Relaxed surfaces of TlIn3P4S16 (P-4)

Miller indices refer to the conventional cell with roughly a = 7.9 Å, c = 9.1 Å. A slab's termination, or an adsorbate's site, needn't be the most stable one. Unless it was free, the lattice is the bulk crystal's, which may come from another functional.

A (110) slab (6 In, 8 P, 32 S and 2 Tl atoms), relaxed in r2SCAN+rVV10 with the first 16 atoms held:
48
Lattice="9.1054 0 0 0 11.0647 0 0 0 25.4476" pbc="T T F"
Tl 0 0 11.332
P 2.291 2.778 11.34
In 0 5.532 11.332
P 2.291 8.286 11.323
S 3.376 4.132 12.408
S 3.361 9.646 12.4
S 5.744 1.068 12.75
S 1.229 1.722 12.715
S 5.729 6.609 12.732
S 1.198 7.225 12.677
S 7.907 4.187 13.024
S 7.876 9.681 13.054
In 4.559 2.766 14.098
P 6.815 5.54 14.086
In 4.546 8.299 14.098
P 6.815 11.057 14.11
S 5.676 0.944 7.121
S 5.723 6.489 7.141
S 8.019 4.065 7.311
S 7.998 9.595 7.306
P 6.951 5.298 8.316
P 6.925 10.835 8.296
In 5.349 2.303 9.122
In 5.373 7.836 9.141
S 7.885 1.305 9.425
S 7.919 6.802 9.488
S 5.745 4.539 9.876
S 1.226 9.305 9.918
S 5.745 10.08 9.878
S 1.179 3.807 9.968
S 3.34 1.368 10.277
S 3.361 6.879 10.274
S 7.912 1.388 15.15
S 7.829 6.96 15.148
S 1.261 3.744 15.539
S 5.734 4.479 15.465
S 1.193 9.238 15.52
S 5.715 10.028 15.48
S 3.348 1.47 15.911
S 3.459 7.028 15.963
In 0.81 0.411 16.28
Tl 0.571 5.852 16.558
P 2.45 8.513 17.046
P 2.416 2.955 17.126
S 3.49 4.167 18.148
S 3.422 9.802 18.096
S 1.153 1.781 18.275
S 1.265 7.405 18.352

A (100) slab (12 In, 16 P, 64 S and 4 Tl atoms), relaxed in r2SCAN+rVV10 with the first 44 atoms held:
96
Lattice="7.8239 0 0 0 18.2107 0 0 0 30.0479" pbc="T T F"
S 2.16 3.376 11.342
S 2.16 12.482 11.342
S 6.06 7.907 11.357
S 6.06 17.013 11.357
S 0.239 1.229 12.828
S 0.239 10.334 12.828
S 4.142 5.729 12.863
S 4.142 14.835 12.863
P 1.959 2.291 13.054
P 5.854 6.815 13.065
P 1.959 11.396 13.054
P 5.854 15.92 13.065
S 3.667 1.198 13.26
S 7.576 5.744 13.266
S 3.667 10.303 13.26
S 7.576 14.85 13.266
S 1.758 3.361 14.776
S 5.628 7.876 14.785
S 1.758 12.466 14.776
S 5.628 16.982 14.785
Tl 0 0 15.024
In 3.912 4.546 15.024
Tl 0 9.105 15.024
In 3.912 13.652 15.024
S 6.066 3.361 15.272
S 2.196 7.876 15.263
S 6.066 12.466 15.272
S 2.196 16.982 15.263
S 4.157 1.198 16.788
S 0.248 5.744 16.782
S 4.157 10.303 16.788
S 0.248 14.85 16.782
P 5.865 2.291 16.994
P 1.97 6.815 16.983
P 5.865 11.396 16.994
P 1.97 15.92 16.983
S 7.585 1.229 17.22
S 3.682 5.729 17.184
S 7.585 10.334 17.22
S 3.682 14.835 17.184
S 5.663 3.376 18.706
S 1.764 7.907 18.691
S 5.663 12.482 18.706
S 1.764 17.013 18.691
S 5.907 12.614 7.121
S 2.814 16.231 7.101
Tl 1.166 3.065 7.33
S 5.968 3.707 7.366
In 4.305 14.317 7.554
S 3.173 6.969 7.669
S 4.177 1.297 8.771
S 4.142 10.429 8.83
S 7.61 10.425 8.76
S 0.398 14.823 8.82
P 5.92 2.446 8.908
P 5.965 11.421 8.926
S 0.365 5.668 8.985
S 7.559 1.329 9.136
P 2.17 15.826 9.076
S 3.866 5.505 9.154
P 2.122 6.602 9.383
S 3.666 14.651 9.843
S 1.788 17.326 10.379
S 5.524 3.429 10.742
S 5.718 12.529 10.659
S 1.84 7.985 10.805
In 4.009 0.194 10.975
In 4.011 9.267 11.017
In 0.026 13.722 11.045
In 7.712 4.411 11.159
In 0.112 13.517 18.889
In 3.813 0.162 19.031
In 7.798 4.616 19.003
In 3.815 9.299 19.073
S 5.984 17.091 19.243
S 2.3 12.534 19.306
S 2.106 3.423 19.389
S 6.036 8.221 19.669
S 4.158 5.546 20.205
P 5.702 15.707 20.665
S 0.265 10.434 20.912
S 3.958 14.611 20.894
P 5.654 6.721 20.972
P 1.859 2.316 21.122
P 1.904 11.551 21.14
S 7.459 14.773 21.063
S 3.682 1.323 21.218
S 7.426 5.718 21.228
S 0.214 1.32 21.287
S 3.647 10.403 21.277
S 4.651 16.074 22.379
In 3.519 5.211 22.494
Tl 6.658 12.17 22.718
S 1.856 12.812 22.682
S 1.917 3.509 22.926
S 5.01 7.126 22.947

A (110) slab (6 In, 8 P, 32 S and 2 Tl atoms), relaxed in r2SCAN+rVV10 with the first 16 atoms held:
48
Lattice="9.1054 0 0 0 11.0647 0 0 0 25.4265" pbc="T T F"
Tl 0 0 11.349
In 0 5.532 11.349
P 2.291 8.286 11.341
P 2.291 2.778 11.357
S 3.376 4.132 12.425
S 3.361 9.646 12.417
S 1.229 1.722 12.732
S 5.729 6.609 12.75
S 1.198 7.225 12.694
S 5.744 1.068 12.767
S 7.907 4.187 13.041
S 7.876 9.681 13.071
In 4.559 2.766 14.115
P 6.815 5.54 14.103
In 4.546 8.299 14.115
P 6.815 11.057 14.127
S 6.492 6.134 6.555
S 7.693 9.587 7.206
S 5.497 0.901 7.304
S 8.428 3.639 7.346
P 7.383 5.085 8.051
In 5.976 7.907 8.233
S 3.485 7.433 8.296
P 6.758 10.82 8.474
In 5.301 2.435 9.185
S 8.307 6.647 9.203
S 7.873 1.245 9.441
S 5.948 4.677 9.603
S 1.255 9.335 9.928
S 1.161 3.746 9.995
S 5.859 9.761 9.966
S 3.321 6.814 10.222
S 3.383 1.374 10.326
S 7.791 1.423 15.223
S 7.91 6.743 15.26
S 1.289 9.625 15.263
S 5.634 4.527 15.453
S 5.746 9.97 15.495
S 1.303 3.702 15.721
In 1.003 0.988 16.017
S 3.651 1.529 16.122
S 3.399 7.202 16.106
P 2.294 8.742 16.735
P 2.543 3.055 17.256
Tl 8.172 4.705 17.421
S 3.566 4.328 18.27
S 1.377 1.722 18.364
S 2.104 9.138 18.578

A (101) slab (6 In, 8 P, 32 S and 2 Tl atoms), relaxed in r2SCAN+rVV10 with the first 16 atoms held:
48
Lattice="7.8239 0 0 0 12.0051 0 0 0 26.1923" pbc="T T F"
P 5.854 1.346 11.02
In 3.912 4.357 11.032
In 3.912 10.354 11.028
P 5.865 7.36 11.052
S 5.628 1.031 13.017
S 0.239 4.17 13.134
S 5.663 7.067 13.058
S 0.248 10.117 13.142
S 2.196 0.719 13.38
S 3.667 3.865 13.442
S 2.16 6.768 13.406
S 3.682 9.843 13.437
Tl 0 1.807 13.999
P 1.959 4.829 13.998
In 0 7.815 14.003
P 1.97 10.798 13.992
S 3.737 3.21 7.076
S 0.269 3.466 7.12
S 3.668 9.202 7.187
S 0.227 9.624 7.18
S 2.339 0.15 7.35
S 2.399 6.096 7.274
P 2.157 4.117 7.727
P 2.134 10.166 7.865
Tl 0.562 7.435 8.363
In 0.757 1.545 8.594
S 1.808 3.768 9.832
S 1.77 9.835 9.929
S 4.168 0.662 10.11
S 4.158 6.68 10.157
S 7.553 0.331 10.443
S 6.098 3.3 10.464
S 7.553 6.338 10.474
S 6.098 9.301 10.463
S 4.179 1.561 15.616
S 4.166 7.538 15.601
S 1.828 4.502 16.044
S 1.831 10.504 16.042
S 7.476 7.15 16.405
S 7.45 1.146 16.495
In 4.044 11.383 16.817
In 4.034 5.393 16.855
P 5.643 7.953 16.943
P 5.612 1.937 17.012
S 6.057 9.956 17.018
S 5.998 3.938 17.219
S 4.97 0.95 18.687
S 5.033 7.027 18.66

A (101) slab (6 In, 8 P, 32 S and 2 Tl atoms), relaxed in r2SCAN+rVV10 with the first 16 atoms held:
48
Lattice="7.8239 0 0 0 12.0051 0 0 0 26.1757" pbc="T T F"
Tl 0 1.807 11.039
P 1.959 4.829 11.038
In 0 7.815 11.043
P 1.97 10.798 11.032
S 1.758 4.518 13.042
S 1.764 10.514 13.039
S 4.142 7.56 13.134
S 4.157 1.566 13.157
S 6.066 4.195 13.417
S 7.576 7.31 13.449
S 6.06 10.194 13.411
S 7.585 1.308 13.506
P 5.865 2.261 14.026
In 3.912 5.255 14.002
P 5.854 8.252 13.994
In 3.912 11.263 14.006
S 7.551 0.728 7.064
S 4.102 1.008 7.141
S 7.56 6.724 7.082
S 4.115 7.03 7.178
S 6.235 3.662 7.353
S 6.249 9.665 7.354
P 5.999 1.656 7.74
P 6.018 7.665 7.768
In 4.638 5.07 8.573
In 4.634 11.061 8.562
S 5.643 1.244 9.829
S 5.702 7.255 9.872
S 0.261 4.193 10.119
S 0.257 10.13 10.146
S 2.239 0.724 10.437
S 3.643 3.811 10.426
S 3.648 9.777 10.407
S 2.194 6.78 10.471
S 0.254 11.025 15.641
S 0.285 5.05 15.653
S 5.676 7.905 16.02
S 5.749 1.968 16.078
S 3.591 4.634 16.435
S 3.581 10.591 16.392
S 2.209 1.436 16.845
In 0.168 2.823 16.796
Tl 0.137 8.788 16.858
P 1.744 5.369 17.033
P 1.771 11.434 16.951
S 2.167 7.358 17.302
S 1.134 4.345 18.689
S 1.239 10.622 18.718

A (001) slab (6 In, 8 P, 32 S and 2 Tl atoms), relaxed in r2SCAN+rVV10:
48
Lattice="7.8239 0 0 0 7.8239 0 0 0 32.6239" pbc="T T F"
S 2.251 3.506 7.995
S 5.573 4.318 7.995
S 1.954 0.11 8.201
S 5.87 7.714 8.201
In 0 3.912 8.676
P 2.231 1.737 9.174
P 5.593 6.087 9.174
S 3.896 1.747 10.38
S 3.928 6.077 10.38
S 0.601 2.234 10.505
S 7.223 5.59 10.505
In 3.912 3.912 11.561
Tl 0 0 11.667
S 5.619 0.22 12.921
S 6.049 3.648 12.878
S 1.775 4.175 12.878
S 2.205 7.604 12.921
P 5.837 1.954 13.993
P 1.987 5.87 13.993
S 7.561 1.744 15.083
S 4.123 2.14 15.096
S 3.701 5.684 15.096
S 0.263 6.08 15.083
In 0 3.912 16.265
In 3.912 0 16.358
S 1.744 0.263 17.541
S 2.14 3.701 17.528
S 5.684 4.123 17.528
S 6.08 7.561 17.541
P 1.954 1.987 18.631
P 5.87 5.837 18.631
S 3.648 1.775 19.746
S 0.22 2.205 19.703
S 7.604 5.619 19.703
S 4.175 6.049 19.746
Tl 0 0 20.957
In 3.912 3.912 21.063
S 5.59 0.601 22.119
S 2.234 7.223 22.119
S 1.747 3.928 22.244
S 6.077 3.896 22.244
P 6.087 2.231 23.45
P 1.737 5.593 23.45
In 3.912 0 23.947
S 7.714 1.954 24.423
S 0.11 5.87 24.423
S 4.318 2.251 24.629
S 3.506 5.573 24.629

A (110) slab (9 In, 12 P, 48 S and 3 Tl atoms), relaxed in r2SCAN+rVV10 with the first 32 atoms held:
72
Lattice="9.1054 0 0 0 11.0647 0 0 0 30.9799" pbc="T T F"
S 3.376 4.132 12.408
S 3.361 9.646 12.4
S 5.744 1.068 12.75
S 1.229 1.722 12.715
S 5.729 6.609 12.732
S 1.198 7.225 12.677
S 7.907 4.187 13.024
S 7.876 9.681 13.054
In 4.559 2.766 14.098
P 6.815 5.54 14.086
In 4.546 8.299 14.098
P 6.815 11.057 14.11
S 7.876 6.916 15.142
S 7.907 1.346 15.171
S 5.744 4.464 15.446
S 1.229 3.81 15.48
S 1.198 9.372 15.518
S 5.729 9.989 15.463
S 3.376 1.401 15.788
S 3.361 6.951 15.796
In 0 0 16.864
P 2.291 2.754 16.856
Tl 0 5.532 16.864
P 2.291 8.311 16.872
S 3.361 4.114 17.932
S 3.376 9.664 17.94
S 1.198 1.692 18.209
S 1.229 7.255 18.248
S 5.729 1.076 18.265
S 5.744 6.6 18.282
S 7.876 4.149 18.586
S 7.907 9.719 18.556
S 5.649 0.96 7.072
S 5.699 6.5 7.104
S 8.006 4.082 7.265
S 7.978 9.609 7.254
P 6.904 10.851 8.242
P 6.934 5.31 8.272
In 5.322 2.318 9.078
In 5.361 7.85 9.107
S 7.868 1.325 9.359
S 7.904 6.822 9.439
S 5.746 4.546 9.842
S 5.734 10.098 9.834
S 1.242 9.297 9.892
S 1.189 3.82 9.953
S 3.346 1.368 10.265
S 3.381 6.871 10.269
Tl 9.07 0.017 11.252
P 2.297 2.778 11.326
In 9.067 5.553 11.282
P 2.307 8.28 11.305
P 6.806 -0.001 19.633
In 4.518 2.754 19.695
P 6.835 5.532 19.658
In 4.521 8.273 19.665
S 7.82 1.419 20.696
S 7.936 6.927 20.687
S 5.739 4.495 21.034
S 5.731 9.991 21.011
S 1.181 3.688 21.086
S 1.258 9.267 21.097
S 3.447 1.477 21.546
S 3.337 6.984 21.489
In 0.804 5.927 21.847
Tl 0.546 0.308 22.112
P 2.429 2.964 22.62
P 2.397 8.478 22.693
S 3.402 4.256 23.666
S 3.472 9.687 23.716
S 1.13 7.305 23.839
S 1.24 1.851 23.918
